Relaxed structures from a DFT study of interstitial N in HfZrO4 (P21)

They can include metastable forms and reference structures, such as a clean host or a free molecule. Learned potentials proposed many of the starting structures, and made any amorphous part.

A periodic cell (Hf32NO128Zr32, charge +3), relaxed in r2SCAN:
193
Lattice="10.1016 -10.1551 -0.0009 -10.1016 -10.1551 0.0009 -10.097 0 -10.5312" pbc="T T T"
Hf -9.416 -15.179 -10.429
Hf -13.951 -10.185 -10.362
Hf -19.028 -10.144 -10.364
Hf -8.924 -10.142 -10.357
Hf -13.986 -15.23 -10.347
Hf -3.876 -10.13 -10.343
Hf -13.934 -5.089 -10.319
Hf -8.92 -5.067 -10.35
O -7.784 -16.643 -9.879
O -12.976 -11.974 -9.819
O -7.917 -12.007 -9.789
O -2.844 -11.938 -9.811
O -12.893 -6.868 -9.828
O -7.891 -6.873 -9.822
O -2.876 -6.899 -9.83
O -7.872 -1.739 -9.802
N -7.2 -15.371 -9.599
O -10.415 -13.876 -9.257
O -5.224 -13.931 -9.28
O -15.305 -8.92 -9.348
O -10.281 -8.863 -9.32
O -5.247 -8.87 -9.311
O -0.168 -8.852 -9.321
O -10.292 -3.786 -9.327
O -5.251 -3.799 -9.317
O -5.116 -16.573 -9.101
O -10.323 -16.494 -9.136
O -15.325 -11.428 -9.106
O -10.297 -11.375 -9.131
O -5.233 -11.398 -9.128
O -0.165 -11.395 -9.122
O -10.258 -6.326 -9.109
O -5.235 -6.333 -9.118
O -7.891 -19.451 -8.659
O -8.088 -14.765 -8.643
O -13.031 -14.555 -8.573
O -2.879 -14.519 -8.586
O -12.972 -9.469 -8.616
O -7.952 -9.467 -8.595
O -2.88 -9.432 -8.609
O -7.935 -4.351 -8.598
Zr -8.909 -7.599 -8.053
Zr -8.917 -2.521 -8.051
Zr -8.963 -17.773 -7.965
Zr -13.979 -12.688 -8.032
Zr -3.839 -12.668 -8.048
Zr -8.981 -12.578 -8.021
Zr -13.896 -7.657 -8.048
Zr -3.877 -7.594 -8.05
Zr -11.338 -15.208 -7.668
Zr -1.19 -10.15 -7.726
Zr -16.335 -10.142 -7.737
Zr -11.282 -10.117 -7.708
Zr -6.238 -10.129 -7.717
Zr -11.258 -5.056 -7.713
Zr -6.237 -5.066 -7.724
Zr -6.076 -15.275 -7.64
O -7.199 -17.059 -7.218
O -12.248 -11.984 -7.177
O -7.22 -12.004 -7.195
O -2.14 -11.98 -7.173
O -12.226 -6.905 -7.175
O -7.199 -6.91 -7.175
O -2.155 -6.902 -7.17
O -7.217 -1.805 -7.163
O -9.881 -13.954 -6.677
O -14.979 -8.887 -6.674
O -4.862 -8.883 -6.662
O 0.185 -8.872 -6.661
O -9.906 -3.791 -6.652
O -4.873 -3.803 -6.65
O -4.802 -13.955 -6.619
O -9.913 -8.87 -6.65
O -9.898 -11.401 -6.472
O -4.866 -11.42 -6.471
O 0.203 -11.405 -6.452
O -4.85 -6.34 -6.452
O -9.911 -16.491 -6.449
O -4.836 -16.499 -6.45
O -14.956 -11.419 -6.45
O -9.882 -6.327 -6.437
O -7.229 -14.502 -6.015
O -12.315 -9.394 -5.962
O -7.247 -9.409 -5.961
O -2.193 -9.409 -5.959
O 2.829 -9.403 -5.978
O -2.173 -14.497 -5.935
O -7.25 -4.329 -5.924
O -2.192 -4.32 -5.938
Hf -6.229 -17.79 -5.427
Hf -11.276 -12.676 -5.413
Hf -6.228 -12.692 -5.431
Hf -1.163 -12.688 -5.419
Hf -11.262 -7.603 -5.417
Hf -6.216 -7.622 -5.437
Hf -1.175 -7.613 -5.411
Hf -6.218 -2.531 -5.424
Hf -8.91 -15.223 -5.085
Hf -3.859 -15.217 -5.067
Hf -13.976 -10.164 -5.08
Hf -3.873 -10.157 -5.101
Hf 1.18 -10.159 -5.076
Hf -8.92 -10.142 -5.084
Hf -8.918 -5.075 -5.071
Hf -3.879 -5.067 -5.096
O -7.899 -11.951 -4.566
O -2.857 -11.957 -4.561
O -2.84 -6.864 -4.561
O 2.203 -6.88 -4.577
O -2.828 -16.998 -4.543
O 2.21 -11.952 -4.525
O -7.862 -6.849 -4.523
O -2.852 -1.809 -4.543
O -10.286 -8.88 -4.058
O -5.234 -8.879 -4.061
O -0.184 -8.878 -4.058
O 4.844 -8.896 -4.066
O -5.248 -3.82 -4.063
O -0.196 -3.803 -4.067
O -5.259 -13.951 -4.046
O -0.174 -13.959 -4.048
O -5.234 -16.5 -3.863
O -10.277 -11.421 -3.869
O -5.245 -11.412 -3.87
O -0.189 -11.417 -3.855
O -5.206 -6.351 -3.863
O -0.17 -6.335 -3.858
O -0.162 -16.507 -3.845
O 4.871 -11.441 -3.834
O -7.934 -14.523 -3.354
O -2.894 -19.601 -3.342
O -2.915 -14.501 -3.321
O 2.163 -9.463 -3.325
O -7.938 -9.441 -3.347
O -2.881 -9.446 -3.348
O -2.919 -4.39 -3.316
O 2.165 -14.535 -3.203
Zr -3.895 -17.772 -2.801
Zr -8.915 -12.69 -2.788
Zr -3.9 -12.659 -2.798
Zr 1.188 -12.656 -2.798
Zr -8.901 -7.627 -2.791
Zr -3.805 -7.618 -2.813
Zr 1.193 -7.597 -2.791
Zr -3.873 -2.558 -2.77
Zr -1.247 -15.252 -2.526
Zr -6.225 -15.221 -2.451
Zr -11.286 -10.162 -2.483
Zr -6.237 -10.152 -2.478
Zr 3.866 -10.161 -2.455
Zr -1.169 -10.129 -2.463
Zr -6.187 -5.146 -2.537
Zr -1.173 -5.065 -2.466
O -2.194 -17.077 -1.926
O -7.216 -11.965 -1.912
O -2.183 -11.971 -1.912
O -7.193 -6.906 -1.883
O -2.122 -6.921 -1.927
O 2.899 -6.914 -1.918
O -2.159 -1.839 -1.923
O 2.892 -12.048 -1.842
O -4.848 -13.954 -1.383
O 0.133 -13.937 -1.413
O -9.928 -8.896 -1.404
O -4.847 -8.882 -1.405
O 0.206 -8.879 -1.394
O 5.227 -8.887 -1.397
O -5.024 -3.816 -1.363
O 0.173 -3.802 -1.399
O -4.863 -16.494 -1.19
O 0.119 -16.544 -1.214
O -9.905 -11.42 -1.195
O -4.871 -11.41 -1.197
O 0.194 -11.414 -1.198
O 5.274 -11.415 -1.182
O -4.811 -6.347 -1.204
O 0.209 -6.33 -1.193
O -2.139 -14.544 -0.655
O -2.183 -9.423 -0.694
O 2.869 -9.447 -0.677
O 7.897 -9.44 -0.703
O -7.263 -9.345 -0.71
O -2.232 -4.31 -0.707
O 2.845 -4.315 -0.702
O 2.742 -14.632 -0.265
Hf -1.254 -17.838 -0.178
Hf -6.226 -12.688 -0.15
Hf -1.231 -12.624 -0.187
Hf -6.077 -7.687 -0.22
Hf -1.137 -7.608 -0.162
Hf 3.877 -7.612 -0.159
Hf -1.173 -2.526 -0.167
Hf 3.945 -12.592 -0.096

A periodic cell (Hf32NO128Zr32, charge -2, atomic moments summing to 0.8 μB), relaxed in r2SCAN:
193
Lattice="10.1016 -10.1551 -0.0009 -10.1016 -10.1551 0.0009 -10.097 0 -10.5312" pbc="T T T"
Hf -13.973 -15.231 -10.36
Hf -8.945 -15.145 -10.38
Hf -13.962 -10.16 -10.405
Hf -3.86 -10.158 -10.368
Hf -8.928 -10.131 -10.378
Hf -13.993 -5.1 -10.361
Hf -8.915 -5.058 -10.357
Hf -18.964 -10.189 -10.222
O -7.939 -1.935 -9.957
O -7.869 -16.802 -9.853
O -2.913 -11.991 -9.886
O -7.901 -11.925 -9.85
O -12.966 -11.963 -9.835
O -12.929 -6.856 -9.831
O -7.898 -6.882 -9.849
O -2.844 -6.873 -9.844
O -5.259 -13.961 -9.357
O -15.184 -8.852 -9.436
O -5.23 -8.878 -9.351
O -10.319 -13.91 -9.331
O -10.29 -8.86 -9.346
O -0.181 -8.847 -9.316
O -10.291 -3.803 -9.341
O -5.243 -3.798 -9.342
O -10.297 -16.445 -9.152
O -0.356 -11.466 -9.237
O -15.374 -11.407 -9.174
O -5.227 -16.506 -9.082
O -10.288 -11.39 -9.145
O -5.248 -11.412 -9.142
O -10.272 -6.333 -9.137
O -5.226 -6.34 -9.126
N -7.553 -19.054 -8.937
O -13.007 -14.514 -8.609
O -2.894 -14.52 -8.616
O -7.95 -14.44 -8.615
O -12.96 -9.47 -8.626
O -2.863 -9.462 -8.62
O -7.944 -9.436 -8.623
O -7.947 -4.401 -8.61
Zr -8.917 -17.672 -8.103
Zr -14.002 -12.657 -8.066
Zr -3.86 -12.678 -8.09
Zr -8.923 -12.645 -8.069
O 1.559 -10.505 -8.142
Zr -13.98 -7.64 -8.071
Zr -8.913 -7.594 -8.077
Zr -3.849 -7.614 -8.075
Zr -8.921 -2.474 -8.094
Zr -6.248 -15.204 -7.751
Zr -16.512 -10.227 -7.769
Zr -11.277 -5.054 -7.752
Zr -11.297 -15.185 -7.729
Zr -11.284 -10.136 -7.742
Zr -6.23 -10.132 -7.749
Zr -1.098 -10.141 -7.745
Zr -6.236 -5.049 -7.731
O -12.264 -11.987 -7.201
O -7.213 -11.951 -7.196
O -2.177 -11.99 -7.203
O -12.252 -6.906 -7.206
O -7.199 -6.914 -7.21
O -2.164 -6.882 -7.198
O -7.083 -2.084 -7.22
O -7.272 -16.928 -7.121
O -4.874 -13.952 -6.685
O -9.925 -13.924 -6.679
O -15.031 -8.887 -6.712
O -9.923 -8.866 -6.681
O -4.868 -8.877 -6.693
O -9.908 -3.788 -6.677
O -4.834 -3.821 -6.66
O 0.188 -8.81 -6.648
O -4.859 -16.497 -6.462
O -14.948 -11.429 -6.468
O -9.915 -11.401 -6.474
O -4.854 -11.406 -6.488
O -9.901 -6.33 -6.476
O -4.851 -6.349 -6.464
O -9.948 -16.436 -6.448
O 0.102 -11.427 -6.394
O -2.205 -14.506 -5.98
O -7.263 -14.437 -5.964
O -12.325 -9.393 -5.982
O -7.256 -9.397 -5.989
O -2.196 -9.39 -5.994
O 2.828 -9.407 -5.968
O -2.198 -4.328 -5.958
O -7.211 -4.415 -5.927
Hf -6.232 -17.768 -5.469
Hf -6.224 -12.67 -5.452
Hf -11.283 -7.598 -5.456
Hf -11.281 -12.677 -5.44
Hf -1.201 -12.711 -5.434
Hf -6.23 -7.602 -5.45
Hf -1.174 -7.59 -5.445
Hf -6.206 -2.567 -5.428
Hf -8.921 -15.213 -5.103
Hf -3.891 -15.231 -5.111
Hf -14.002 -10.145 -5.124
Hf -8.934 -10.133 -5.113
Hf -3.863 -10.137 -5.129
Hf 1.146 -10.137 -5.114
Hf -8.927 -5.07 -5.104
Hf -3.875 -5.082 -5.096
O -2.849 -17.021 -4.574
O 2.197 -11.952 -4.606
O -7.902 -11.925 -4.58
O -2.852 -11.937 -4.573
O -7.908 -6.875 -4.577
O -2.858 -6.872 -4.566
O 2.2 -6.865 -4.559
O -2.861 -1.791 -4.579
O -5.251 -13.955 -4.082
O -0.196 -13.953 -4.071
O -10.311 -8.869 -4.084
O -5.243 -8.879 -4.108
O -0.211 -8.87 -4.067
O 4.848 -8.875 -4.086
O -5.237 -3.816 -4.054
O -0.192 -3.788 -4.076
O -5.229 -16.499 -3.869
O -0.188 -16.487 -3.875
O -10.292 -11.403 -3.885
O -5.223 -11.424 -3.905
O 4.865 -11.417 -3.87
O -5.24 -6.348 -3.851
O -0.183 -6.333 -3.859
O -0.178 -11.415 -3.84
O -2.896 -19.599 -3.357
O -2.891 -14.51 -3.362
O -7.954 -9.428 -3.39
O -2.896 -9.445 -3.36
O 2.143 -9.446 -3.357
O -2.885 -4.358 -3.351
O -7.952 -14.526 -3.341
O 2.155 -14.522 -3.345
Zr -3.86 -17.767 -2.809
Zr -8.927 -12.66 -2.801
Zr -3.876 -12.675 -2.817
Zr 1.192 -12.671 -2.814
Zr -8.931 -7.601 -2.805
Zr -3.89 -7.613 -2.786
Zr 1.184 -7.594 -2.808
Zr -3.87 -2.524 -2.806
Zr -6.24 -15.226 -2.485
Zr -1.187 -15.21 -2.479
Zr -6.247 -10.157 -2.525
Zr -11.266 -10.126 -2.466
Zr -1.181 -10.129 -2.482
Zr 3.864 -10.129 -2.485
Zr -1.187 -5.061 -2.469
Zr -6.243 -5.089 -2.443
O -7.165 -12.042 -1.993
O -2.16 -17.048 -1.932
O -2.172 -11.966 -1.93
O 2.888 -11.953 -1.943
O -7.232 -6.925 -1.917
O -2.168 -6.904 -1.932
O 2.902 -6.92 -1.937
O -2.159 -1.815 -1.943
O -4.897 -8.906 -1.466
O -4.861 -13.969 -1.421
O 0.156 -13.92 -1.423
O 0.184 -8.868 -1.414
O 5.23 -8.877 -1.42
O -9.943 -8.836 -1.415
O -4.874 -3.81 -1.413
O 0.178 -3.792 -1.412
O -4.851 -16.498 -1.203
O 0.188 -16.454 -1.208
O -9.887 -11.388 -1.237
O -4.844 -11.43 -1.242
O 0.188 -11.399 -1.203
O 5.239 -11.41 -1.221
O -4.898 -6.368 -1.162
O 0.197 -6.329 -1.203
O -7.281 -9.491 -0.829
O -2.207 -14.479 -0.708
O 2.818 -14.417 -0.74
O -2.198 -9.391 -0.72
O 2.851 -9.402 -0.713
O 7.894 -9.397 -0.714
O -2.216 -4.354 -0.711
O 2.872 -4.379 -0.713
Hf -1.157 -17.757 -0.183
Hf -6.208 -12.711 -0.213
Hf -1.19 -12.667 -0.183
Hf 3.877 -12.674 -0.185
Hf -1.174 -7.592 -0.175
Hf 3.884 -7.606 -0.178
Hf -1.181 -2.526 -0.2
Hf -6.332 -7.72 -0.117

A periodic cell (Hf32NO128Zr32, atomic moments summing to 0.7 μB), relaxed in r2SCAN:
193
Lattice="10.1016 -10.1551 -0.0009 -10.1016 -10.1551 0.0009 -10.097 0 -10.5312" pbc="T T T"
Hf -13.963 -15.227 -10.355
Hf -9.024 -15.01 -10.392
Hf -13.956 -10.18 -10.358
Hf -8.918 -10.126 -10.364
Hf -3.861 -10.145 -10.365
Hf -13.967 -5.084 -10.355
Hf -8.916 -5.065 -10.355
Hf -19.005 -10.152 -10.333
N -7.562 -16.51 -10.086
O -7.979 -17.788 -9.859
O -7.912 -1.844 -9.852
O -12.964 -11.958 -9.821
O -7.91 -11.922 -9.834
O -2.843 -11.946 -9.834
O -12.922 -6.883 -9.831
O -7.885 -6.866 -9.828
O -2.793 -6.855 -9.815
O -5.261 -13.971 -9.356
O -10.379 -13.883 -9.294
O -15.325 -8.919 -9.31
O -10.284 -8.857 -9.324
O -5.232 -8.872 -9.336
O -0.242 -8.885 -9.276
O -10.291 -3.799 -9.33
O -5.237 -3.809 -9.332
O -10.15 -16.462 -9.117
O -5.141 -16.519 -9.092
O -15.332 -11.439 -9.122
O -10.287 -11.376 -9.132
O -5.231 -11.416 -9.131
O -0.187 -11.427 -9.137
O -10.268 -6.331 -9.124
O -5.208 -6.344 -9.126
O -13.001 -14.536 -8.588
O -2.884 -14.515 -8.616
O -7.954 -14.412 -8.623
O -12.979 -9.46 -8.607
O -2.908 -9.461 -8.596
O -7.935 -9.434 -8.604
O -7.939 -4.375 -8.598
O -8.032 -19.798 -8.491
Zr -3.873 -12.689 -8.076
Zr -8.908 -7.595 -8.06
Zr -3.852 -7.605 -8.062
Zr -8.91 -2.519 -8.067
Zr -13.968 -12.692 -8.046
Zr -8.927 -12.63 -8.045
Zr -13.938 -7.622 -8.039
Zr -8.985 -17.842 -7.941
Zr -6.253 -15.225 -7.786
Zr -11.279 -15.224 -7.725
Zr -16.335 -10.178 -7.718
Zr -1.204 -10.171 -7.733
Zr -11.277 -10.131 -7.721
Zr -6.225 -10.134 -7.734
Zr -11.278 -5.058 -7.736
Zr -6.227 -5.068 -7.734
O -7.222 -17.08 -7.266
O -12.258 -11.979 -7.183
O -7.211 -11.958 -7.182
O -2.16 -12 -7.191
O -12.246 -6.899 -7.179
O -7.191 -6.907 -7.19
O -2.128 -6.922 -7.194
O -7.184 -1.873 -7.179
O -9.915 -13.957 -6.664
O -4.883 -13.969 -6.698
O -14.971 -8.889 -6.66
O -9.91 -8.873 -6.657
O -4.865 -8.877 -6.67
O -9.913 -3.803 -6.672
O -4.862 -3.807 -6.655
O 0.152 -8.909 -6.615
O -4.874 -16.5 -6.461
O -14.953 -11.42 -6.452
O -9.911 -11.408 -6.453
O -4.849 -11.424 -6.471
O 0.196 -11.426 -6.459
O -9.898 -6.337 -6.465
O -4.836 -6.34 -6.467
O -9.915 -16.506 -6.434
O -7.252 -14.501 -5.991
O -2.202 -14.49 -5.967
O -12.302 -9.398 -5.959
O -7.244 -9.407 -5.959
O -2.21 -9.411 -5.966
O 2.843 -9.401 -5.957
O -7.237 -4.349 -5.956
O -2.196 -4.335 -5.966
Hf -6.224 -12.7 -5.452
Hf -6.218 -17.768 -5.443
Hf -11.275 -12.688 -5.428
Hf -1.168 -12.698 -5.434
Hf -11.263 -7.604 -5.427
Hf -6.215 -7.608 -5.434
Hf -1.188 -7.614 -5.407
Hf -6.215 -2.545 -5.424
Hf -8.924 -15.219 -5.093
Hf -3.884 -15.236 -5.111
Hf -3.876 -10.156 -5.1
Hf 1.178 -10.164 -5.077
Hf -13.972 -10.148 -5.085
Hf -8.92 -10.146 -5.087
Hf -8.923 -5.071 -5.101
Hf -3.882 -5.061 -5.09
O -2.84 -17.023 -4.561
O -7.897 -11.955 -4.575
O -2.84 -11.952 -4.565
O 2.208 -11.955 -4.565
O -7.903 -6.88 -4.576
O -2.851 -6.858 -4.57
O 2.206 -6.871 -4.587
O -2.849 -1.799 -4.561
O -5.243 -13.964 -4.083
O -0.189 -13.954 -4.072
O -10.29 -8.87 -4.052
O -5.237 -8.882 -4.072
O -0.19 -8.878 -4.054
O 4.865 -8.866 -4.069
O -0.194 -3.797 -4.061
O -5.25 -3.803 -4.047
O -5.223 -16.497 -3.857
O -0.177 -16.489 -3.862
O -10.281 -11.412 -3.855
O -5.22 -11.435 -3.879
O -0.171 -11.419 -3.85
O 4.876 -11.413 -3.856
O -5.231 -6.335 -3.874
O -0.175 -6.339 -3.855
O -2.876 -9.434 -3.36
O -2.881 -19.6 -3.334
O -7.942 -14.533 -3.349
O -2.896 -14.528 -3.348
O 2.157 -14.533 -3.348
O -7.946 -9.462 -3.333
O 2.164 -9.434 -3.344
O -2.889 -4.365 -3.34
Zr -3.847 -17.753 -2.793
Zr -8.915 -12.682 -2.799
Zr -3.868 -12.691 -2.804
Zr 1.207 -12.672 -2.797
Zr -8.906 -7.596 -2.801
Zr -3.85 -7.594 -2.819
Zr 1.195 -7.594 -2.797
Zr -3.864 -2.526 -2.786
Zr -6.227 -15.22 -2.469
Zr -1.193 -15.216 -2.48
Zr -6.228 -10.18 -2.49
Zr -1.174 -10.126 -2.467
Zr 3.881 -10.119 -2.468
Zr -1.177 -5.062 -2.461
Zr -11.266 -10.129 -2.446
Zr -6.239 -5.081 -2.449
O -7.175 -12.046 -1.958
O -7.155 -6.997 -1.97
O -2.125 -17.062 -1.914
O -2.171 -11.959 -1.927
O 2.893 -11.92 -1.932
O -2.137 -6.917 -1.933
O 2.91 -6.908 -1.931
O -2.148 -1.816 -1.92
O -4.861 -13.966 -1.407
O 0.122 -13.892 -1.425
O -9.882 -8.856 -1.37
O -4.809 -8.907 -1.428
O 0.194 -8.864 -1.404
O 5.251 -8.872 -1.402
O -4.885 -3.806 -1.399
O 0.187 -3.793 -1.402
O -4.834 -16.496 -1.195
O 0.232 -16.437 -1.182
O -9.889 -11.403 -1.191
O -4.837 -11.438 -1.206
O 0.197 -11.392 -1.199
O 5.256 -11.41 -1.201
O -4.809 -6.34 -1.225
O 0.209 -6.328 -1.196
O 2.764 -14.335 -0.791
O -2.203 -14.472 -0.698
O -7.159 -9.59 -0.7
O -2.179 -9.428 -0.687
O 2.862 -9.392 -0.697
O 7.92 -9.391 -0.688
O 2.863 -4.353 -0.698
O -2.2 -4.331 -0.702
Hf -1.119 -17.744 -0.152
Hf -6.22 -12.698 -0.175
Hf 3.867 -12.665 -0.183
Hf -1.204 -12.632 -0.184
Hf -6.098 -7.733 -0.224
Hf -1.157 -7.605 -0.17
Hf 3.888 -7.603 -0.167
Hf -1.164 -2.528 -0.168

A periodic cell (Hf32NO128Zr32, charge +2, atomic moments summing to 0.8 μB), relaxed in r2SCAN:
193
Lattice="10.1016 -10.1551 -0.0009 -10.1016 -10.1551 0.0009 -10.097 0 -10.5312" pbc="T T T"
Hf -13.976 -15.263 -10.394
Hf -8.939 -15.198 -10.377
Hf -19.092 -10.215 -10.449
Hf -13.953 -10.168 -10.393
Hf -3.873 -10.154 -10.37
Hf -8.931 -10.143 -10.364
Hf -13.981 -5.078 -10.35
Hf -8.925 -5.066 -10.361
O -2.864 -6.907 -9.854
O -7.931 -1.897 -9.909
O -7.917 -17.031 -9.758
O -12.91 -11.959 -9.839
O -2.864 -11.96 -9.841
O -7.893 -11.947 -9.842
O -12.961 -6.899 -9.82
O -7.903 -6.881 -9.848
O -5.23 -3.843 -9.352
O -10.107 -18.983 -9.291
O -5.253 -13.958 -9.33
O -10.292 -13.919 -9.328
O -15.387 -8.941 -9.302
O -10.315 -8.87 -9.328
O -5.238 -8.889 -9.344
O -10.284 -3.787 -9.321
O -10.377 -16.415 -9.161
O -15.246 -11.518 -9.187
O -0.212 -11.404 -9.167
O -5.242 -16.519 -9.108
O -10.267 -11.395 -9.135
O -5.225 -11.416 -9.132
O -5.234 -6.357 -9.134
O -10.284 -6.33 -9.141
O -12.996 -14.567 -8.633
O -7.979 -14.545 -8.593
O -2.888 -14.524 -8.609
O -13.057 -9.497 -8.576
O -7.94 -9.436 -8.626
O -2.852 -9.425 -8.626
O -7.944 -4.388 -8.607
O -8.021 -0.039 -8.371
Zr -13.879 -12.785 -8.077
Zr -8.914 -12.657 -8.064
Zr -3.862 -12.674 -8.066
Zr -13.954 -7.607 -8.058
Zr -8.912 -7.599 -8.07
Zr -3.867 -7.599 -8.067
Zr -8.869 -2.51 -8.083
Zr -9.029 -17.477 -7.994
Zr -15.994 -10.363 -7.761
Zr -6.234 -15.183 -7.729
Zr -11.303 -15.148 -7.7
Zr -11.275 -10.137 -7.738
Zr -6.23 -10.138 -7.738
Zr -1.176 -10.121 -7.736
Zr -11.262 -5.05 -7.745
Zr -6.229 -5.068 -7.734
N -7.86 -19.274 -7.616
O -12.212 -12.02 -7.209
O -7.197 -11.978 -7.198
O -2.146 -11.962 -7.2
O -12.258 -6.906 -7.195
O -7.209 -6.911 -7.191
O -2.162 -6.877 -7.181
O -7.034 -2.02 -7.222
O -7.251 -16.932 -7.093
O -9.909 -13.915 -6.652
O -4.855 -13.943 -6.665
O -9.921 -8.864 -6.672
O -4.866 -8.878 -6.673
O -9.894 -3.781 -6.679
O -4.843 -3.827 -6.656
O -15.021 -8.879 -6.617
O 0.13 -8.801 -6.623
O -4.832 -16.471 -6.472
O -14.851 -11.447 -6.465
O -9.902 -11.385 -6.467
O -4.848 -11.406 -6.468
O 0.211 -11.397 -6.492
O -9.909 -6.326 -6.469
O -4.855 -6.347 -6.461
O -9.959 -16.407 -6.445
O 2.65 -9.457 -6.324
O -2.182 -14.477 -5.978
O -7.24 -14.448 -5.955
O -12.308 -9.405 -5.969
O -7.251 -9.409 -5.964
O -2.207 -9.405 -5.955
O -2.218 -4.303 -5.964
O -7.229 -4.388 -5.928
Hf -1.182 -12.7 -5.463
Hf -6.162 -17.645 -5.407
Hf -11.259 -12.664 -5.421
Hf -6.217 -12.666 -5.434
Hf -11.271 -7.602 -5.442
Hf -6.227 -7.609 -5.435
Hf -1.219 -7.587 -5.417
Hf -6.233 -2.596 -5.413
Hf -8.907 -15.189 -5.08
Hf -3.852 -15.193 -5.101
Hf -13.952 -10.133 -5.053
Hf -8.924 -10.137 -5.092
Hf -3.889 -10.144 -5.093
Hf -8.934 -5.079 -5.094
Hf -3.888 -5.079 -5.085
Hf 1.007 -10.178 -5.014
O -2.854 -17.023 -4.567
O -2.853 -11.958 -4.577
O -7.904 -11.942 -4.57
O 2.195 -11.921 -4.598
O 2.204 -6.862 -4.568
O -7.908 -6.884 -4.549
O -2.876 -6.873 -4.545
O -2.83 -1.764 -4.549
O -5.239 -13.945 -4.07
O -0.193 -13.945 -4.071
O -10.307 -8.874 -4.066
O -5.26 -8.874 -4.056
O 4.812 -8.867 -4.087
O -0.193 -3.793 -4.065
O -0.265 -8.87 -4.014
O -5.239 -3.815 -4.045
O -5.233 -16.478 -3.892
O -0.186 -16.49 -3.863
O -10.281 -11.411 -3.866
O -5.239 -11.405 -3.858
O -0.204 -11.411 -3.872
O 4.871 -11.416 -3.88
O -0.175 -6.335 -3.866
O -5.246 -6.343 -3.846
O 2.185 -9.421 -3.483
O -2.913 -19.581 -3.329
O -7.944 -14.514 -3.341
O -2.886 -14.522 -3.35
O 2.162 -14.515 -3.338
O -7.952 -9.451 -3.308
O -2.926 -9.455 -3.319
O -2.886 -4.361 -3.344
Zr -3.863 -17.743 -2.792
Zr -8.921 -12.681 -2.81
Zr -3.867 -12.674 -2.809
Zr 1.194 -12.696 -2.8
Zr -8.924 -7.602 -2.797
Zr -3.889 -7.607 -2.779
Zr 1.181 -7.591 -2.8
Zr -3.87 -2.532 -2.795
Zr -6.239 -15.22 -2.475
Zr -1.184 -15.222 -2.467
Zr -11.3 -10.149 -2.484
Zr -6.237 -10.149 -2.456
Zr 3.867 -10.141 -2.48
Zr -1.186 -5.067 -2.466
Zr -1.216 -10.129 -2.435
Zr -6.234 -5.074 -2.449
O -2.154 -17.069 -1.913
O -7.208 -11.983 -1.933
O -2.16 -11.974 -1.926
O 2.895 -11.982 -1.944
O -7.223 -6.918 -1.879
O -2.163 -6.91 -1.917
O 2.9 -6.916 -1.944
O -2.167 -1.828 -1.921
O -4.867 -13.97 -1.425
O 0.188 -13.962 -1.408
O -9.933 -8.898 -1.41
O -4.896 -8.883 -1.372
O 0.189 -8.877 -1.4
O 5.239 -8.884 -1.419
O -4.87 -3.806 -1.395
O 0.178 -3.802 -1.403
O -4.862 -16.505 -1.223
O 0.2 -16.507 -1.193
O -9.929 -11.432 -1.235
O -4.855 -11.428 -1.21
O 0.203 -11.415 -1.217
O 5.24 -11.411 -1.213
O -4.867 -6.345 -1.179
O 0.202 -6.335 -1.208
O -2.2 -14.49 -0.706
O 2.843 -14.483 -0.691
O -2.197 -9.402 -0.684
O 2.835 -9.411 -0.747
O 7.93 -9.428 -0.682
O -2.204 -4.351 -0.69
O 2.86 -4.367 -0.719
O -7.278 -9.427 -0.586
Hf -1.168 -17.777 -0.162
Hf -6.222 -12.744 -0.202
Hf -1.156 -12.685 -0.183
Hf 3.883 -12.682 -0.173
Hf -1.162 -7.59 -0.17
Hf 3.87 -7.622 -0.177
Hf -1.196 -2.553 -0.166
Hf -6.244 -7.607 -0.137
